Relaxed surfaces of MnCuPO4 (Cmcm)

Miller indices refer to the conventional cell with roughly a = 5.6 Å, b = 8.6 Å, c = 6.3 Å. A slab's termination, or an adsorbate's site, needn't be the most stable one. Unless it was free, the lattice is the bulk crystal's, which may come from another functional.

A (010) slab with H2O added as an adsorbate (8 Cu, 2 H, 8 Mn, 33 O and 8 P atoms), relaxed in r2SCAN+U with the first 20 atoms held:
59
Lattice="5.5963 6.2696 0 -5.5963 6.2696 0 0 0 22.9377" pbc="T T F"
O -0.013 0.307 5.923
O -0.019 2.854 5.944
O -0.013 6.577 5.925
O -0.01 9.125 5.946
Cu -0.014 4.716 5.959
Cu -0.013 10.986 5.959
P -0.015 1.575 6.74
P -0.014 7.844 6.742
O -1.308 1.567 7.703
O 1.276 1.569 7.703
O -1.308 7.838 7.702
O 1.276 7.838 7.707
Mn -2.811 6.329 8.195
Mn 2.787 6.326 8.203
Mn -2.808 9.354 8.207
Mn 2.787 9.353 8.203
O -1.303 4.705 8.342
O 1.281 4.705 8.336
O -1.301 10.976 8.343
O 1.283 10.976 8.34
P -0.009 4.694 9.213
P -0.008 10.988 9.216
Cu -0.005 7.842 9.609
Cu -0.017 1.57 9.662
O -0.007 3.466 10.149
O -0.007 5.949 10.116
O -0.007 9.733 10.12
O -0.008 12.215 10.153
O -2.755 6.595 10.299
O 2.745 6.595 10.306
O -2.756 9.087 10.305
O 2.747 9.085 10.306
Cu -2.804 4.706 10.801
Cu 2.788 4.705 10.801
P -2.766 7.838 11.211
P 2.753 7.84 11.216
O -4.044 7.836 12.072
O -1.486 7.84 12.109
O 1.469 7.842 12.108
O 4.028 7.838 12.082
Mn -0.009 6.194 12.196
Mn -0.012 9.492 12.2
Mn -0.008 0.024 12.348
Mn -0.01 3.135 12.339
O -4.104 4.727 12.765
O -1.524 4.699 12.762
O 1.502 4.697 12.752
O 4.083 4.726 12.777
P -2.812 4.704 13.708
P 2.783 4.703 13.708
O -0.001 1.684 14.181
Cu -2.674 7.828 14.439
Cu 2.631 7.829 14.445
O -2.833 3.421 14.518
O 2.796 3.419 14.516
O -2.788 5.97 14.545
O 2.749 5.969 14.544
H -0.792 1.717 14.756
H 0.792 1.719 14.755

A (010) slab with H2O added as an adsorbate (8 Cu, 2 H, 8 Mn, 33 O and 8 P atoms), relaxed in r2SCAN+U with the first 20 atoms held:
59
Lattice="5.5963 6.2696 0 -5.5963 6.2696 0 0 0 22.9377" pbc="T T F"
O -0.013 0.307 5.923
O -0.019 2.854 5.944
O -0.013 6.577 5.925
O -0.01 9.125 5.946
Cu -0.014 4.716 5.959
Cu -0.013 10.986 5.959
P -0.015 1.575 6.74
P -0.014 7.844 6.742
O -1.308 1.567 7.703
O 1.276 1.569 7.703
O -1.308 7.838 7.702
O 1.276 7.838 7.707
Mn -2.811 6.329 8.195
Mn 2.787 6.326 8.203
Mn -2.808 9.354 8.207
Mn 2.787 9.353 8.203
O -1.303 4.705 8.342
O 1.281 4.705 8.336
O -1.301 10.976 8.343
O 1.283 10.976 8.34
P -0.009 4.706 9.211
P -0.008 10.986 9.212
Cu -0.008 1.59 9.648
Cu -0.007 7.86 9.619
O -0.007 3.479 10.147
O -0.007 5.964 10.107
O -0.007 9.747 10.136
O -0.008 12.229 10.129
O -2.785 6.597 10.305
O 2.768 6.596 10.309
O -2.8 9.082 10.31
O 2.783 9.082 10.309
Cu -2.773 4.702 10.793
Cu 2.756 4.701 10.796
P -2.794 7.837 11.224
P 2.777 7.838 11.225
O -4.07 7.822 12.101
O 4.053 7.823 12.103
O -1.502 7.856 12.097
O 1.486 7.857 12.099
Mn -0.008 6.233 12.202
Mn -0.008 9.479 12.237
Mn -0.01 3.182 12.312
Mn -0.007 12.523 12.254
O -1.554 4.775 12.691
O 1.537 4.775 12.694
O -4.121 4.717 12.81
O 4.105 4.717 12.81
P -2.797 4.757 13.697
P 2.78 4.758 13.699
O -0.006 2.75 14.429
O -2.707 3.481 14.527
O 2.692 3.481 14.528
O -2.768 6.017 14.528
O 2.752 6.017 14.53
Cu -2.745 7.878 14.457
Cu 2.731 7.878 14.456
H -0.807 3.1 14.862
H 0.798 3.103 14.855

A (010) slab with NH3 added as an adsorbate (8 Cu, 3 H, 8 Mn, 1 N, 32 O and 8 P atoms), relaxed in r2SCAN+U with the first 20 atoms held:
60
Lattice="5.5963 6.2696 0 -5.5963 6.2696 0 0 0 22.9377" pbc="T T F"
O -0.013 0.307 5.923
O -0.019 2.854 5.944
O -0.013 6.577 5.925
O -0.01 9.125 5.946
Cu -0.014 4.716 5.959
Cu -0.013 10.986 5.959
P -0.015 1.575 6.74
P -0.014 7.844 6.742
O -1.308 1.567 7.703
O 1.276 1.569 7.703
O -1.308 7.838 7.702
O 1.276 7.838 7.707
Mn -2.811 6.329 8.195
Mn 2.787 6.326 8.203
Mn -2.808 9.354 8.207
Mn 2.787 9.353 8.203
O -1.303 4.705 8.342
O 1.281 4.705 8.336
O -1.301 10.976 8.343
O 1.283 10.976 8.34
P -0.009 4.713 9.211
P -0.008 10.982 9.205
Cu -0.011 1.6 9.63
Cu 0 7.856 9.63
O -0.004 3.483 10.148
O -0.009 5.964 10.115
O -0.01 9.746 10.127
O -0.006 12.237 10.103
O -2.802 6.612 10.331
O 2.79 6.601 10.304
O -2.801 9.091 10.326
O 2.789 9.085 10.307
Cu -2.803 4.713 10.811
Cu 2.784 4.71 10.78
P 2.79 7.842 11.225
P -2.801 7.853 11.253
O 1.501 7.837 12.097
O 4.085 7.839 12.089
O -4.099 7.86 12.112
O -1.514 7.859 12.121
Mn -5.55 6.232 12.189
Mn -0.071 6.236 12.226
Mn -0.022 9.457 12.229
Mn -0.011 3.198 12.28
O -4.113 4.652 12.685
O 1.502 4.81 12.736
O 4.09 4.778 12.72
O -1.525 4.678 12.753
P -2.842 4.676 13.696
P 2.802 4.787 13.659
O 2.822 3.487 14.434
Cu 2.785 7.836 14.439
O -2.856 3.384 14.487
O -2.906 5.925 14.501
O 2.851 6.01 14.548
Cu 1.577 2.266 14.926
H -0.452 0.772 15.298
H -4.505 6.363 15.402
N 0.5 0.906 15.642
H 0.427 0.967 16.653

A (010) slab with NH3 added as an adsorbate (8 Cu, 3 H, 8 Mn, 1 N, 32 O and 8 P atoms), relaxed in r2SCAN+U with the first 20 atoms held:
60
Lattice="5.5963 6.2696 0 -5.5963 6.2696 0 0 0 22.9377" pbc="T T F"
O -0.013 0.307 5.923
O -0.019 2.854 5.944
O -0.013 6.577 5.925
O -0.01 9.125 5.946
Cu -0.014 4.716 5.959
Cu -0.013 10.986 5.959
P -0.015 1.575 6.74
P -0.014 7.844 6.742
O -1.308 1.567 7.703
O 1.276 1.569 7.703
O -1.308 7.838 7.702
O 1.276 7.838 7.707
Mn -2.811 6.329 8.195
Mn 2.787 6.326 8.203
Mn -2.808 9.354 8.207
Mn 2.787 9.353 8.203
O -1.303 4.705 8.342
O 1.281 4.705 8.336
O -1.301 10.976 8.343
O 1.283 10.976 8.34
P -0.009 4.716 9.219
P -0.008 11.001 9.204
Cu -0.01 7.891 9.617
Cu -0.009 1.645 9.652
O -0.007 5.99 10.095
O -0.007 9.776 10.145
O -0.007 12.267 10.085
O -0.007 3.514 10.188
O -2.782 6.612 10.306
O 2.768 6.609 10.312
O -2.796 9.097 10.309
O 2.78 9.095 10.308
Cu -2.767 4.714 10.795
Cu 2.751 4.712 10.8
P -2.787 7.853 11.223
P 2.778 7.853 11.225
O -4.06 7.841 12.106
O 4.052 7.843 12.106
O -1.494 7.87 12.094
O 1.486 7.869 12.1
Mn 0.002 0.01 12.173
Mn 0.001 6.235 12.19
Mn 0.001 9.5 12.239
Mn -0.004 3.181 12.44
O -4.116 4.771 12.739
O -1.546 4.792 12.742
O 4.131 4.769 12.74
O 1.56 4.791 12.753
P -2.834 4.797 13.689
P 2.852 4.797 13.694
Cu -2.676 7.924 14.437
Cu 2.706 7.925 14.436
O -2.843 3.53 14.526
O 2.865 3.528 14.533
O -2.828 6.066 14.512
O 2.858 6.066 14.517
N 0.003 2.771 14.623
H -0.075 1.815 14.959
H 0.872 3.142 15.006
H -0.787 3.269 15.03

A (010) slab with NH3 added as an adsorbate (8 Cu, 3 H, 8 Mn, 1 N, 32 O and 8 P atoms), relaxed in r2SCAN+U with the first 20 atoms held:
60
Lattice="5.5963 6.2696 0 -5.5963 6.2696 0 0 0 22.9377" pbc="T T F"
O -0.013 0.307 5.923
O -0.019 2.854 5.944
O -0.013 6.577 5.925
O -0.01 9.125 5.946
Cu -0.014 4.716 5.959
Cu -0.013 10.986 5.959
P -0.015 1.575 6.74
P -0.014 7.844 6.742
O -1.308 1.567 7.703
O 1.276 1.569 7.703
O -1.308 7.838 7.702
O 1.276 7.838 7.707
Mn -2.811 6.329 8.195
Mn 2.787 6.326 8.203
Mn -2.808 9.354 8.207
Mn 2.787 9.353 8.203
O -1.303 4.705 8.342
O 1.281 4.705 8.336
O -1.301 10.976 8.343
O 1.283 10.976 8.34
P -0.009 4.716 9.219
P -0.008 11 9.204
Cu -0.002 7.89 9.617
Cu -0.002 1.644 9.653
O -0.007 5.99 10.095
O -0.008 9.775 10.145
O -0.008 12.266 10.086
O -0.007 3.513 10.189
O -2.785 6.607 10.309
O 2.769 6.607 10.313
O -2.796 9.092 10.309
O 2.78 9.092 10.309
Cu -2.755 4.71 10.799
Cu 2.756 4.709 10.796
P -2.793 7.85 11.225
P 2.775 7.851 11.226
O -4.068 7.841 12.105
O 4.048 7.841 12.109
O -1.501 7.866 12.101
O 1.481 7.867 12.098
Mn -0.009 6.231 12.189
Mn 5.586 6.275 12.174
Mn -0.01 9.495 12.236
Mn -0.01 3.179 12.449
O -4.136 4.767 12.742
O -1.565 4.786 12.748
O 4.112 4.766 12.74
O 1.54 4.786 12.754
P -2.854 4.792 13.693
P 2.833 4.792 13.694
Cu -2.702 7.919 14.435
Cu 2.687 7.918 14.437
O -2.863 3.523 14.53
O 2.846 3.524 14.532
O -2.853 6.061 14.516
O 2.835 6.061 14.518
N -0.012 2.775 14.638
H -0.013 1.814 14.967
H -0.844 3.21 15.035
H 0.822 3.207 15.036

A (010) slab (8 Cu, 8 Mn, 32 O and 8 P atoms), relaxed in r2SCAN+U with the first 20 atoms held:
56
Lattice="5.5963 6.2696 0 -5.5963 6.2696 0 0 0 22.9377" pbc="T T F"
O -0.013 0.307 5.923
O -0.019 2.854 5.944
O -0.013 6.577 5.925
O -0.01 9.125 5.946
Cu -0.014 4.716 5.959
Cu -0.013 10.986 5.959
P -0.015 1.575 6.74
P -0.014 7.844 6.742
O -1.308 1.567 7.703
O 1.276 1.569 7.703
O -1.308 7.838 7.702
O 1.276 7.838 7.707
Mn -2.811 6.329 8.195
Mn 2.787 6.326 8.203
Mn -2.808 9.354 8.207
Mn 2.787 9.353 8.203
O -1.303 4.705 8.342
O 1.281 4.705 8.336
O -1.301 10.976 8.343
O 1.283 10.976 8.34
P -0.009 4.704 9.208
P -0.008 10.975 9.21
Cu -0.009 1.569 9.63
Cu -0.007 7.839 9.631
O -0.007 3.462 10.125
O -0.007 5.946 10.126
O -0.008 9.731 10.125
O -0.008 12.216 10.128
O -2.807 6.599 10.31
O 2.79 6.598 10.314
O -2.806 9.084 10.315
O 2.79 9.083 10.314
Cu -2.806 4.707 10.806
Cu 2.788 4.707 10.809
P -2.807 7.839 11.23
P 2.79 7.84 11.231
O -4.099 7.839 12.099
O -1.515 7.838 12.099
O 1.498 7.84 12.1
O 4.082 7.84 12.1
Mn -0.009 3.192 12.236
Mn -0.009 6.218 12.237
Mn -0.009 9.461 12.236
Mn -0.009 12.488 12.239
O -4.099 4.704 12.734
O -1.515 4.705 12.734
O 1.497 4.705 12.735
O 4.081 4.704 12.735
P -2.807 4.705 13.696
P 2.789 4.705 13.697
O -2.807 3.431 14.503
O 2.789 3.431 14.504
O -2.808 5.979 14.502
O 2.79 5.979 14.503
Cu -2.808 7.839 14.48
Cu 2.789 7.84 14.48
